Relaxed structures: Mg2Al3B10

The amount of Ag in Mg2Al3B10 was varied, by putting it in place of one Mg atom in cells of 60 and 30 atoms. In each cell the atoms and the lattice relaxed.

Ag substituting for Mg in Mg2Al3B10 (P6/mmm), 12.5% Ag, relaxed in r2SCAN:
{"group": "P6mm", "cell": {"a": 6.046, "c": 16.794}, "sites": [["Ag", "1a", 0, 0, 0.2005], ["Al", "1a", 0, 0, 0.4024], ["Al", "1a", 0, 0, 0.6008], ["Al", "1a", 0, 0, 0.9977], ["Al", "3c", 0, 0.5, 0.4021], ["Al", "3c", 0, 0.5, 0.6006], ["Al", "3c", 0, 0.5, 0.998], ["B", "2b", "1/3", "2/3", 0.0925], ["B", "2b", "1/3", "2/3", 0.3102], ["B", "2b", "1/3", "2/3", 0.5021], ["B", "2b", "1/3", "2/3", 0.6917], ["B", "2b", "1/3", "2/3", 0.9037], ["B", "6e", 0.1667, 0.3334, 0.6918], ["B", "6e", 0.1667, 0.3335, 0.0901], ["B", "6e", 0.1667, 0.3335, 0.3123], ["B", "6e", 0.1668, 0.3336, 0.5012], ["B", "6e", 0.1669, 0.3339, 0.9045], ["Mg", "1a", 0, 0, 0.7989], ["Mg", "3c", 0, 0.5, 0.2003], ["Mg", "3c", 0, 0.5, 0.7989]]}

Ag substituting for Mg in Mg2Al3B10 (P6/mmm), 12.5% Ag, relaxed in PBEsol:
{"group": "P6mm", "cell": {"a": 6.045, "c": 16.737}, "sites": [["Ag", "1a", 0, 0, 0.2006], ["Al", "1a", 0, 0, 0.4021], ["Al", "1a", 0, 0, 0.6006], ["Al", "1a", 0, 0, 0.9981], ["Al", "3c", 0, 0.5, 0.4018], ["Al", "3c", 0, 0.5, 0.6004], ["Al", "3c", 0, 0.5, 0.9983], ["B", "2b", "1/3", "2/3", 0.0929], ["B", "2b", "1/3", "2/3", 0.3097], ["B", "2b", "1/3", "2/3", 0.5019], ["B", "2b", "1/3", "2/3", 0.6918], ["B", "2b", "1/3", "2/3", 0.904], ["B", "6e", 0.1666, 0.3333, 0.0907], ["B", "6e", 0.1666, 0.3333, 0.3116], ["B", "6e", 0.1667, 0.3334, 0.6918], ["B", "6e", 0.1668, 0.3336, 0.501], ["B", "6e", 0.1669, 0.3338, 0.9049], ["Mg", "1a", 0, 0, 0.799], ["Mg", "3c", 0, 0.5, 0.2004], ["Mg", "3c", 0, 0.5, 0.799]]}

Ag substituting for Mg in Mg2Al3B10 (P6/mmm), 12.5% Ag, relaxed in r2SCAN+D4:
{"group": "P6mm", "cell": {"a": 6.029, "c": 16.712}, "sites": [["Ag", "1a", 0, 0, 0.2005], ["Al", "1a", 0, 0, 0.4023], ["Al", "1a", 0, 0, 0.6008], ["Al", "1a", 0, 0, 0.9977], ["Al", "3c", 0, 0.5, 0.402], ["Al", "3c", 0, 0.5, 0.6006], ["Al", "3c", 0, 0.5, 0.998], ["B", "2b", "1/3", "2/3", 0.0928], ["B", "2b", "1/3", "2/3", 0.3099], ["B", "2b", "1/3", "2/3", 0.5021], ["B", "2b", "1/3", "2/3", 0.6919], ["B", "2b", "1/3", "2/3", 0.9035], ["B", "6e", 0.1667, 0.3334, 0.692], ["B", "6e", 0.1668, 0.3335, 0.0903], ["B", "6e", 0.1668, 0.3335, 0.3121], ["B", "6e", 0.1668, 0.3336, 0.5012], ["B", "6e", 0.167, 0.3339, 0.9044], ["Mg", "1a", 0, 0, 0.7989], ["Mg", "3c", 0, 0.5, 0.2003], ["Mg", "3c", 0, 0.5, 0.7989]]}

Ag substituting for Mg in Mg2Al3B10 (P6/mmm), 12.5% Ag, relaxed in HSE06:
{"group": "P6mm", "cell": {"a": 6.037, "c": 16.814}, "sites": [["Ag", "1a", 0, 0, 0.2006], ["Al", "1a", 0, 0, 0.4025], ["Al", "1a", 0, 0, 0.6006], ["Al", "1a", 0, 0, 0.9978], ["Al", "3c", 0, 0.5, 0.4023], ["Al", "3c", 0, 0.5, 0.6005], ["Al", "3c", 0, 0.5, 0.998], ["B", "2b", "1/3", "2/3", 0.0922], ["B", "2b", "1/3", "2/3", 0.3106], ["B", "2b", "1/3", "2/3", 0.5021], ["B", "2b", "1/3", "2/3", 0.6915], ["B", "2b", "1/3", "2/3", 0.9038], ["B", "6e", 0.1667, 0.3333, 0.6916], ["B", "6e", 0.1667, 0.3334, 0.0901], ["B", "6e", 0.1667, 0.3334, 0.3124], ["B", "6e", 0.1668, 0.3336, 0.5013], ["B", "6e", 0.1669, 0.3339, 0.9045], ["Mg", "1a", 0, 0, 0.7988], ["Mg", "3c", 0, 0.5, 0.2004], ["Mg", "3c", 0, 0.5, 0.7988]]}

Ag substituting for Mg in Mg2Al3B10 (P6/mmm), 25% Ag, relaxed in r2SCAN:
30
Lattice="3.0235 0 0.0003 -1.5117 2.6161 -0.0009 0.0033 -0.0093 34.0076" pbc="T T T"
B 1.443 0.886 1.262
B -0.069 1.782 1.259
Ag 1.449 0.01 3.428
B 1.452 0.851 5.597
B -0.06 1.739 5.593
Al 1.451 2.603 7.041
B 1.45 0.86 8.744
B -0.061 1.73 8.743
Al 1.449 2.604 10.401
B 1.449 0.862 11.94
B -0.063 1.731 11.941
Mg 1.448 2.606 13.74
B 1.448 0.863 15.513
B -0.064 1.735 15.513
Al 1.448 2.609 17.086
B 1.448 0.866 18.655
B -0.064 1.739 18.655
Mg 2.959 -0.003 20.433
B 1.447 0.871 22.226
B -0.064 1.744 22.226
Al 2.959 0.002 23.756
B 1.447 0.881 25.42
B -0.065 1.754 25.42
Al 2.958 0.015 27.084
B 1.447 0.889 28.612
B -0.065 1.76 28.612
Mg 2.958 0.017 30.42
B 1.446 0.891 32.181
B -0.065 1.759 32.18
Al 2.958 0.017 33.773

Ag substituting for Mg in Mg2Al3B10 (P6/mmm), 25% Ag, relaxed in PBEsol:
30
Lattice="3.0228 0 0.0003 -1.5114 2.6154 -0.001 0.0034 -0.011 33.866" pbc="T T T"
B 1.443 0.887 1.287
B -0.068 1.784 1.283
Ag 1.448 0.013 3.415
B 1.453 0.847 5.546
B -0.058 1.736 5.539
Al 1.453 2.599 6.991
B 1.451 0.858 8.684
B -0.061 1.727 8.683
Al 1.449 2.601 10.337
B 1.448 0.859 11.874
B -0.063 1.728 11.875
Mg 1.448 2.603 13.67
B 1.447 0.861 15.439
B -0.064 1.732 15.439
Al 1.447 2.607 17.008
B 1.447 0.865 18.574
B -0.064 1.737 18.573
Mg 2.959 -0.004 20.348
B 1.447 0.871 22.136
B -0.064 1.743 22.136
Al 2.958 0.002 23.665
B 1.447 0.881 25.324
B -0.065 1.753 25.323
Al 2.957 0.014 26.982
B 1.446 0.888 28.509
B -0.066 1.759 28.509
Mg 2.957 0.017 30.309
B 1.446 0.891 32.07
B -0.066 1.758 32.069
Al 2.958 0.017 33.656

Ag substituting for Mg in Mg2Al3B10 (P6/mmm), 25% Ag, relaxed in r2SCAN+D4:
30
Lattice="3.0149 0 0.0004 -1.5074 2.6087 -0.0009 0.0047 -0.0091 33.8452" pbc="T T T"
B 1.439 0.88 1.258
B -0.069 1.772 1.255
Ag 1.444 0.009 3.411
B 1.447 0.853 5.568
B -0.06 1.739 5.564
Al 1.447 2.6 7.008
B 1.447 0.862 8.701
B -0.061 1.729 8.7
Al 1.446 2.599 10.352
B 1.446 0.862 11.886
B -0.062 1.729 11.886
Mg 1.445 2.601 13.674
B 1.445 0.863 15.435
B -0.062 1.732 15.435
Al 1.445 2.603 17.004
B 1.444 0.865 18.569
B -0.063 1.736 18.568
Mg 2.952 -0.002 20.335
B 1.444 0.87 22.117
B -0.064 1.74 22.116
Al 2.951 0.003 23.642
B 1.444 0.877 25.299
B -0.064 1.747 25.299
Al 2.951 0.011 26.955
B 1.444 0.882 28.48
B -0.064 1.751 28.479
Mg 2.951 0.013 30.275
B 1.443 0.885 32.025
B -0.064 1.749 32.025
Al 2.951 0.013 33.613

Ag substituting for Mg in Mg2Al3B10 (P6/mmm), 25% Ag, relaxed in HSE06:
30
Lattice="3.0195 0 0.0003 -1.5097 2.6126 -0.001 0.0035 -0.0103 34.033" pbc="T T T"
B 1.442 0.887 1.277
B -0.068 1.776 1.275
Ag 1.446 0.014 3.438
B 1.451 0.852 5.606
B -0.059 1.736 5.601
Al 1.45 2.6 7.055
B 1.449 0.86 8.746
B -0.061 1.728 8.745
Al 1.447 2.6 10.393
B 1.446 0.861 11.936
B -0.063 1.729 11.936
Mg 1.446 2.602 13.725
B 1.446 0.862 15.511
B -0.064 1.733 15.511
Al 1.446 2.605 17.081
B 1.446 0.865 18.658
B -0.063 1.737 18.657
Mg 2.956 -0.003 20.432
B 1.446 0.87 22.241
B -0.064 1.741 22.24
Al 2.956 0.002 23.772
B 1.445 0.878 25.442
B -0.064 1.75 25.441
Al 2.954 0.013 27.112
B 1.444 0.886 28.641
B -0.066 1.755 28.64
Mg 2.953 0.015 30.461
B 1.444 0.89 32.223
B -0.066 1.753 32.222
Al 2.955 0.015 33.827
